Relaxed surfaces of MoN (P63/mmc)

Miller indices refer to the conventional cell with roughly a = 2.8 Å, c = 11.4 Å. A slab's termination, or an adsorbate's site, needn't be the most stable one. Unless it was free, the lattice is the bulk crystal's, which may come from another functional.

A (10-10) slab with H added as an adsorbate (1 H, 24 Mo and 24 N atoms), relaxed in RPBE with the first 28 atoms held:
49
Lattice="5.744 0 0 0 11.4517 0 0 0 21.2126" pbc="T T F"
N 0 7.189 6.173
N 2.872 7.189 6.173
N 0 9.988 6.173
N 2.872 9.988 6.173
Mo 1.436 8.589 6.848
Mo 4.308 8.589 6.848
Mo 1.436 2.863 6.965
Mo 4.308 2.863 6.965
Mo 1.436 5.836 6.982
Mo 4.308 5.836 6.982
Mo 1.436 11.341 6.982
Mo 4.308 11.341 6.982
N 0 1.422 7.539
N 2.872 1.422 7.539
N 0 4.304 7.539
N 2.872 4.304 7.539
N 1.436 7.232 8.577
N 4.308 7.232 8.577
N 1.436 9.945 8.577
N 4.308 9.945 8.577
Mo 0 2.863 9.289
Mo 2.872 2.863 9.289
Mo 0 0 9.356
Mo 2.872 0 9.356
Mo 0 5.726 9.356
Mo 2.872 5.726 9.356
Mo 0 8.589 9.424
Mo 2.872 8.589 9.424
N 1.429 1.5 10.141
N 4.315 1.5 10.141
N 1.436 4.243 10.142
N 4.308 4.243 10.142
N 0 7.173 11.089
N 2.872 9.935 11.083
N 0 9.969 11.274
Mo 1.548 0.019 11.718
Mo 4.196 0.019 11.718
Mo 1.461 2.867 11.832
Mo 4.283 2.867 11.832
Mo 1.475 5.667 11.779
Mo 4.269 5.667 11.779
Mo 1.522 8.473 11.771
Mo 4.222 8.473 11.771
N 2.872 1.457 12.538
N 0 4.305 12.509
N 2.872 7.041 12.52
N 0 1.405 12.62
N 2.872 4.188 12.551
H 0 1.45 13.645

A (10-10) slab with H added as an adsorbate (1 H, 24 Mo and 24 N atoms), relaxed in RPBE with the first 28 atoms held:
49
Lattice="5.744 0 0 0 11.4517 0 0 0 21.2126" pbc="T T F"
N 0 7.189 6.173
N 2.872 7.189 6.173
N 0 9.988 6.173
N 2.872 9.988 6.173
Mo 1.436 8.589 6.848
Mo 4.308 8.589 6.848
Mo 1.436 2.863 6.965
Mo 4.308 2.863 6.965
Mo 1.436 5.836 6.982
Mo 4.308 5.836 6.982
Mo 1.436 11.341 6.982
Mo 4.308 11.341 6.982
N 0 1.422 7.539
N 2.872 1.422 7.539
N 0 4.304 7.539
N 2.872 4.304 7.539
N 1.436 7.232 8.577
N 4.308 7.232 8.577
N 1.436 9.945 8.577
N 4.308 9.945 8.577
Mo 0 2.863 9.289
Mo 2.872 2.863 9.289
Mo 0 0 9.356
Mo 2.872 0 9.356
Mo 0 5.726 9.356
Mo 2.872 5.726 9.356
Mo 0 8.589 9.424
Mo 2.872 8.589 9.424
N 1.43 1.523 10.134
N 4.307 1.497 10.139
N 1.437 4.229 10.132
N 4.309 4.221 10.139
N 2.882 10.02 11.091
N 5.723 9.998 11.075
N 0.006 7.167 11.191
N 2.857 7.194 11.164
Mo 4.38 0.134 11.744
Mo 1.499 5.627 11.742
Mo 4.255 5.634 11.742
Mo 1.406 0.063 11.751
Mo 1.432 8.627 11.803
Mo 4.301 8.607 11.766
Mo 1.44 2.852 11.858
Mo 4.313 2.881 11.867
N 2.877 1.444 12.516
N 0.001 4.275 12.516
N 5.731 1.473 12.554
N 2.871 4.25 12.55
H 1.412 10.028 13.082

A (10-10) slab (24 Mo and 24 N atoms), relaxed in RPBE with the first 28 atoms held:
48
Lattice="5.744 0 0 0 11.4517 0 0 0 21.2126" pbc="T T F"
N 0 7.189 6.173
N 2.872 7.189 6.173
N 0 9.988 6.173
N 2.872 9.988 6.173
Mo 1.436 8.589 6.848
Mo 4.308 8.589 6.848
Mo 1.436 2.863 6.965
Mo 4.308 2.863 6.965
Mo 1.436 5.836 6.982
Mo 4.308 5.836 6.982
Mo 1.436 11.341 6.982
Mo 4.308 11.341 6.982
N 0 1.422 7.539
N 2.872 1.422 7.539
N 0 4.304 7.539
N 2.872 4.304 7.539
N 1.436 7.232 8.577
N 4.308 7.232 8.577
N 1.436 9.945 8.577
N 4.308 9.945 8.577
Mo 0 2.863 9.289
Mo 2.872 2.863 9.289
Mo 0 0 9.356
Mo 2.872 0 9.356
Mo 0 5.726 9.356
Mo 2.872 5.726 9.356
Mo 0 8.589 9.424
Mo 2.872 8.589 9.424
N 1.435 1.495 10.132
N 4.309 1.495 10.132
N 1.439 4.242 10.147
N 4.305 4.242 10.147
N 0 7.184 11.066
N 2.872 9.97 11.107
N 0 9.938 11.229
Mo 1.357 0.071 11.724
Mo 4.387 0.071 11.724
Mo 1.447 2.851 11.846
Mo 4.297 2.851 11.846
Mo 1.467 5.662 11.789
Mo 4.277 5.662 11.789
Mo 1.526 8.486 11.764
Mo 4.218 8.486 11.764
N 0 1.46 12.539
N 2.872 1.452 12.498
N 0 4.322 12.5
N 2.872 7.045 12.523
N 2.872 4.202 12.55

A (10-10) slab with OH added as an adsorbate (1 H, 24 Mo, 24 N and 1 O atoms), relaxed in RPBE with the first 28 atoms held:
50
Lattice="5.744 0 0 0 11.4517 0 0 0 21.2126" pbc="T T F"
N 0 7.189 6.173
N 2.872 7.189 6.173
N 0 9.988 6.173
N 2.872 9.988 6.173
Mo 1.436 8.589 6.848
Mo 4.308 8.589 6.848
Mo 1.436 2.863 6.965
Mo 4.308 2.863 6.965
Mo 1.436 5.836 6.982
Mo 4.308 5.836 6.982
Mo 1.436 11.341 6.982
Mo 4.308 11.341 6.982
N 0 1.422 7.539
N 2.872 1.422 7.539
N 0 4.304 7.539
N 2.872 4.304 7.539
N 1.436 7.232 8.577
N 4.308 7.232 8.577
N 1.436 9.945 8.577
N 4.308 9.945 8.577
Mo 0 2.863 9.289
Mo 2.872 2.863 9.289
Mo 0 0 9.356
Mo 2.872 0 9.356
Mo 0 5.726 9.356
Mo 2.872 5.726 9.356
Mo 0 8.589 9.424
Mo 2.872 8.589 9.424
N 1.43 1.524 10.133
N 4.306 1.5 10.135
N 1.433 4.232 10.138
N 4.31 4.222 10.139
N 0.016 7.166 11.131
N 2.848 7.203 11.1
N 2.881 10.001 11.102
N 5.717 9.989 11.102
Mo 1.401 0.098 11.75
Mo 4.364 0.129 11.753
Mo 1.551 5.644 11.771
Mo 4.206 5.646 11.762
Mo 1.434 8.586 11.817
Mo 4.296 8.58 11.763
Mo 1.428 2.863 11.857
Mo 4.316 2.884 11.865
N 2.874 1.447 12.516
N 5.727 1.48 12.55
N 5.738 4.276 12.519
N 2.872 4.25 12.569
O 1.328 10.097 13.368
H 2.115 10.121 13.941

A (10-10) slab (16 Mo and 16 N atoms), relaxed in RPBE:
32
Lattice="2.872 0 0 0 11.4517 0 0 0 23.6999" pbc="T T F"
N 0 7.202 7.415
N 0 9.975 7.415
Mo 1.436 8.589 8.087
Mo 1.436 2.863 8.249
Mo 1.436 5.825 8.248
Mo 1.436 11.352 8.248
N 0 1.407 8.77
N 0 4.319 8.77
N 1.436 7.241 9.804
N 1.436 9.937 9.804
Mo 0 0.008 10.525
Mo 0 5.717 10.525
Mo 0 2.863 10.558
Mo 0 8.589 10.639
N 1.436 1.447 11.408
N 1.436 4.279 11.408
N 0 7.173 12.292
N 0 10.005 12.292
Mo 1.436 2.863 13.061
Mo 1.436 8.589 13.142
Mo 1.436 5.734 13.175
Mo 1.436 11.443 13.175
N 0 1.515 13.895
N 0 4.211 13.895
N 1.436 7.133 14.93
N 1.436 10.045 14.93
Mo 0 0.1 15.452
Mo 0 5.626 15.452
Mo 0 8.589 15.451
Mo 0 2.863 15.613
N 1.436 1.477 16.284
N 1.436 4.249 16.284

A (10-10) slab with H added as an adsorbate (1 H, 48 Mo and 48 N atoms), relaxed in RPBE with the first 48 atoms held:
97
Lattice="8.6161 0 0 0 11.4517 0 0 0 23.6999" pbc="T T F"
N 0 7.202 6.165
N 2.872 7.202 6.165
N 5.744 7.202 6.165
N 0 9.975 6.165
N 2.872 9.975 6.165
N 5.744 9.975 6.165
Mo 1.436 8.589 6.837
Mo 4.308 8.589 6.837
Mo 7.18 8.589 6.837
Mo 1.436 2.863 6.999
Mo 4.308 2.863 6.999
Mo 7.18 2.863 6.999
Mo 1.436 5.825 6.998
Mo 4.308 5.825 6.998
Mo 7.18 5.825 6.998
Mo 1.436 11.352 6.998
Mo 4.308 11.352 6.998
Mo 7.18 11.352 6.998
N 0 1.407 7.52
N 2.872 1.407 7.52
N 5.744 1.407 7.52
N 0 4.319 7.52
N 2.872 4.319 7.52
N 5.744 4.319 7.52
N 1.436 7.241 8.554
N 4.308 7.241 8.554
N 7.18 7.241 8.554
N 1.436 9.937 8.554
N 4.308 9.937 8.554
N 7.18 9.937 8.554
Mo 0 0.008 9.275
Mo 2.872 0.008 9.275
Mo 5.744 0.008 9.275
Mo 0 2.863 9.308
Mo 2.872 2.863 9.308
Mo 5.744 2.863 9.308
Mo 0 5.717 9.275
Mo 2.872 5.717 9.275
Mo 5.744 5.717 9.275
Mo 0 8.589 9.389
Mo 2.872 8.589 9.389
Mo 5.744 8.589 9.389
N 1.436 1.447 10.158
N 4.308 1.447 10.158
N 7.18 1.447 10.158
N 1.436 4.279 10.158
N 4.308 4.279 10.158
N 7.18 4.279 10.158
N 2.882 7.169 11.036
N 5.744 7.167 11.043
N 8.606 7.169 11.036
N 0.013 9.989 11.047
N 2.859 9.989 11.047
N 5.744 10.007 11.055
Mo 4.311 2.845 11.818
Mo 7.177 2.845 11.818
Mo 1.436 2.855 11.83
Mo 1.436 0.008 11.857
Mo 1.436 5.731 11.888
Mo 4.309 5.729 11.908
Mo 7.179 5.729 11.908
Mo 1.436 8.591 11.879
Mo 4.299 8.575 11.902
Mo 7.189 8.575 11.902
Mo 4.287 11.425 11.931
Mo 7.201 11.425 11.931
N 5.744 1.501 12.636
N 0.005 4.208 12.637
N 2.867 4.208 12.637
N 5.744 4.203 12.635
N 0.021 1.491 12.685
N 2.851 1.491 12.685
N 1.436 7.191 13.599
N 4.288 10.013 13.609
N 7.2 10.013 13.609
N 4.284 7.165 13.687
N 7.204 7.165 13.687
Mo 0.031 0.023 14.247
Mo 2.841 0.023 14.247
Mo 5.744 0.089 14.222
Mo 0.016 5.653 14.175
Mo 2.856 5.653 14.175
Mo 5.744 5.661 14.2
Mo 5.744 8.603 14.205
Mo 0.092 8.669 14.235
Mo 2.78 8.669 14.235
Mo 5.744 2.856 14.331
Mo 2.908 2.902 14.354
Mo 8.58 2.902 14.354
N 4.282 1.429 15.019
N 7.206 1.429 15.019
N 4.309 4.244 15.016
N 7.179 4.244 15.016
N 1.436 4.256 15.036
N 1.436 10.092 14.975
N 1.436 1.488 15.159
H 1.436 1.51 16.184

A (10-10) slab (48 Mo and 48 N atoms), relaxed in RPBE with the first 48 atoms held:
96
Lattice="8.6161 0 0 0 11.4517 0 0 0 23.6999" pbc="T T F"
N 0 7.202 6.165
N 2.872 7.202 6.165
N 5.744 7.202 6.165
N 0 9.975 6.165
N 2.872 9.975 6.165
N 5.744 9.975 6.165
Mo 1.436 8.589 6.837
Mo 4.308 8.589 6.837
Mo 7.18 8.589 6.837
Mo 1.436 2.863 6.999
Mo 4.308 2.863 6.999
Mo 7.18 2.863 6.999
Mo 1.436 5.825 6.998
Mo 4.308 5.825 6.998
Mo 7.18 5.825 6.998
Mo 1.436 11.352 6.998
Mo 4.308 11.352 6.998
Mo 7.18 11.352 6.998
N 0 1.407 7.52
N 2.872 1.407 7.52
N 5.744 1.407 7.52
N 0 4.319 7.52
N 2.872 4.319 7.52
N 5.744 4.319 7.52
N 1.436 7.241 8.554
N 4.308 7.241 8.554
N 7.18 7.241 8.554
N 1.436 9.937 8.554
N 4.308 9.937 8.554
N 7.18 9.937 8.554
Mo 0 0.008 9.275
Mo 2.872 0.008 9.275
Mo 5.744 0.008 9.275
Mo 0 2.863 9.308
Mo 2.872 2.863 9.308
Mo 5.744 2.863 9.308
Mo 0 5.717 9.275
Mo 2.872 5.717 9.275
Mo 5.744 5.717 9.275
Mo 0 8.589 9.389
Mo 2.872 8.589 9.389
Mo 5.744 8.589 9.389
N 1.436 1.447 10.158
N 4.308 1.447 10.158
N 7.18 1.447 10.158
N 1.436 4.279 10.158
N 4.308 4.279 10.158
N 7.18 4.279 10.158
N 2.883 7.169 11.039
N 5.744 7.165 11.041
N 8.605 7.169 11.039
N 0.013 9.989 11.045
N 2.859 9.989 11.045
N 5.744 9.992 11.055
Mo 4.313 2.846 11.816
Mo 7.175 2.846 11.816
Mo 1.436 2.856 11.827
Mo 1.436 0.006 11.853
Mo 1.436 5.729 11.901
Mo 4.316 5.729 11.914
Mo 7.172 5.729 11.914
Mo 1.436 8.59 11.878
Mo 4.3 8.575 11.903
Mo 7.188 8.575 11.903
Mo 4.291 11.424 11.931
Mo 7.197 11.424 11.931
N 5.744 1.497 12.64
N 0.001 4.209 12.641
N 2.871 4.209 12.641
N 5.744 4.203 12.635
N 0.009 1.485 12.66
N 2.863 1.485 12.66
N 1.436 7.197 13.589
N 4.292 10.007 13.605
N 7.196 10.007 13.605
N 4.288 7.168 13.69
N 7.2 7.168 13.69
Mo 0.048 0.053 14.249
Mo 2.824 0.053 14.249
Mo 5.744 0.101 14.224
Mo 0.004 5.638 14.184
Mo 2.868 5.638 14.184
Mo 5.744 5.666 14.205
Mo 5.744 8.603 14.22
Mo 0.09 8.675 14.24
Mo 2.782 8.675 14.24
Mo 5.744 2.88 14.337
Mo 0.005 2.862 14.355
Mo 2.867 2.862 14.355
N 4.284 1.418 15.007
N 7.204 1.418 15.007
N 1.436 4.263 15.016
N 4.312 4.251 15.015
N 7.176 4.251 15.015
N 1.436 10.093 14.97
N 1.436 1.522 15.059

A (10-10) slab with N added as an adsorbate (48 Mo and 49 N atoms), relaxed in RPBE with the first 48 atoms held:
97
Lattice="8.6161 0 0 0 11.4517 0 0 0 23.6999" pbc="T T F"
N 0 7.202 6.165
N 2.872 7.202 6.165
N 5.744 7.202 6.165
N 0 9.975 6.165
N 2.872 9.975 6.165
N 5.744 9.975 6.165
Mo 1.436 8.589 6.837
Mo 4.308 8.589 6.837
Mo 7.18 8.589 6.837
Mo 1.436 2.863 6.999
Mo 4.308 2.863 6.999
Mo 7.18 2.863 6.999
Mo 1.436 5.825 6.998
Mo 4.308 5.825 6.998
Mo 7.18 5.825 6.998
Mo 1.436 11.352 6.998
Mo 4.308 11.352 6.998
Mo 7.18 11.352 6.998
N 0 1.407 7.52
N 2.872 1.407 7.52
N 5.744 1.407 7.52
N 0 4.319 7.52
N 2.872 4.319 7.52
N 5.744 4.319 7.52
N 1.436 7.241 8.554
N 4.308 7.241 8.554
N 7.18 7.241 8.554
N 1.436 9.937 8.554
N 4.308 9.937 8.554
N 7.18 9.937 8.554
Mo 0 0.008 9.275
Mo 2.872 0.008 9.275
Mo 5.744 0.008 9.275
Mo 0 2.863 9.308
Mo 2.872 2.863 9.308
Mo 5.744 2.863 9.308
Mo 0 5.717 9.275
Mo 2.872 5.717 9.275
Mo 5.744 5.717 9.275
Mo 0 8.589 9.389
Mo 2.872 8.589 9.389
Mo 5.744 8.589 9.389
N 1.436 1.447 10.158
N 4.308 1.447 10.158
N 7.18 1.447 10.158
N 1.436 4.279 10.158
N 4.308 4.279 10.158
N 7.18 4.279 10.158
N 0 7.188 11.036
N 2.862 7.156 11.036
N 5.754 7.156 11.036
N 0 9.973 11.047
N 2.891 9.983 11.041
N 5.725 9.983 11.041
Mo 1.428 2.838 11.818
Mo 7.188 2.838 11.818
Mo 4.308 2.853 11.835
Mo 4.308 11.45 11.844
Mo 1.423 5.721 11.899
Mo 4.308 5.726 11.899
Mo 7.193 5.721 11.899
Mo 1.44 8.56 11.888
Mo 4.308 8.587 11.87
Mo 7.176 8.56 11.888
Mo 1.431 11.427 11.947
Mo 7.185 11.427 11.947
N 0 1.517 12.647
N 0 4.201 12.631
N 2.867 4.205 12.637
N 5.749 4.205 12.637
N 2.881 1.475 12.66
N 5.735 1.475 12.66
N 1.502 9.946 13.5
N 7.114 9.947 13.499
N 4.308 7.189 13.551
N 1.424 7.201 13.706
N 7.192 7.201 13.706
Mo 2.917 0.062 14.24
Mo 5.699 0.063 14.24
Mo 2.852 5.648 14.181
Mo 5.764 5.648 14.181
Mo 0 5.673 14.188
Mo 2.986 8.664 14.221
Mo 5.632 8.664 14.221
Mo 0 2.877 14.33
Mo 0.001 0.066 14.417
Mo 2.877 2.867 14.355
Mo 5.739 2.867 14.355
Mo 8.615 8.724 14.426
N 1.465 1.427 15.017
N 7.152 1.427 15.017
N 4.308 1.517 15.041
N 1.438 4.254 15.01
N 4.308 4.277 14.991
N 7.178 4.254 15.01
N 4.308 10.092 14.971
N 8.614 10.008 15.729

A (10-10) slab with N added as an adsorbate (48 Mo and 49 N atoms), relaxed in RPBE with the first 48 atoms held:
97
Lattice="8.6161 0 0 0 11.4517 0 0 0 23.6999" pbc="T T F"
N 0 7.202 6.165
N 2.872 7.202 6.165
N 5.744 7.202 6.165
N 0 9.975 6.165
N 2.872 9.975 6.165
N 5.744 9.975 6.165
Mo 1.436 8.589 6.837
Mo 4.308 8.589 6.837
Mo 7.18 8.589 6.837
Mo 1.436 2.863 6.999
Mo 4.308 2.863 6.999
Mo 7.18 2.863 6.999
Mo 1.436 5.825 6.998
Mo 4.308 5.825 6.998
Mo 7.18 5.825 6.998
Mo 1.436 11.352 6.998
Mo 4.308 11.352 6.998
Mo 7.18 11.352 6.998
N 0 1.407 7.52
N 2.872 1.407 7.52
N 5.744 1.407 7.52
N 0 4.319 7.52
N 2.872 4.319 7.52
N 5.744 4.319 7.52
N 1.436 7.241 8.554
N 4.308 7.241 8.554
N 7.18 7.241 8.554
N 1.436 9.937 8.554
N 4.308 9.937 8.554
N 7.18 9.937 8.554
Mo 0 0.008 9.275
Mo 2.872 0.008 9.275
Mo 5.744 0.008 9.275
Mo 0 2.863 9.308
Mo 2.872 2.863 9.308
Mo 5.744 2.863 9.308
Mo 0 5.717 9.275
Mo 2.872 5.717 9.275
Mo 5.744 5.717 9.275
Mo 0 8.589 9.389
Mo 2.872 8.589 9.389
Mo 5.744 8.589 9.389
N 1.436 1.447 10.158
N 4.308 1.447 10.158
N 7.18 1.447 10.158
N 1.436 4.279 10.158
N 4.308 4.279 10.158
N 7.18 4.279 10.158
N 2.872 7.208 11.042
N 5.749 7.169 11.037
N 8.611 7.169 11.037
N 2.872 9.969 11.043
N 5.75 10.009 11.037
N 8.61 10.009 11.037
Mo 1.439 2.862 11.82
Mo 4.305 2.862 11.82
Mo 7.18 2.863 11.815
Mo 1.442 5.735 11.918
Mo 4.302 5.735 11.918
Mo 7.18 5.734 11.907
Mo 1.438 8.587 11.867
Mo 4.306 8.587 11.867
Mo 7.18 8.591 11.886
Mo 1.441 11.441 11.919
Mo 4.303 11.441 11.919
Mo 7.18 11.443 11.909
N 0.007 1.51 12.643
N 5.737 1.51 12.643
N 0.007 4.216 12.643
N 2.872 4.22 12.649
N 5.737 4.216 12.643
N 2.872 1.505 12.651
N 7.18 7.14 13.626
N 7.18 10.045 13.649
N 1.459 7.163 13.66
N 4.285 7.163 13.66
N 1.456 10.01 13.651
N 4.288 10.01 13.651
Mo 2.872 0.128 14.198
Mo 5.748 0.093 14.203
Mo 8.612 0.093 14.203
Mo 2.872 5.603 14.193
Mo 5.752 5.636 14.204
Mo 8.608 5.636 14.204
Mo 5.765 8.587 14.188
Mo 8.595 8.587 14.188
Mo 0.003 2.863 14.352
Mo 2.872 2.867 14.374
Mo 5.741 2.863 14.352
Mo 2.872 8.595 14.529
N 1.43 1.47 15.033
N 4.314 1.47 15.033
N 7.18 1.459 15.011
N 1.43 4.257 15.032
N 4.314 4.257 15.032
N 7.18 4.267 15.012
N 2.872 8.623 16.222
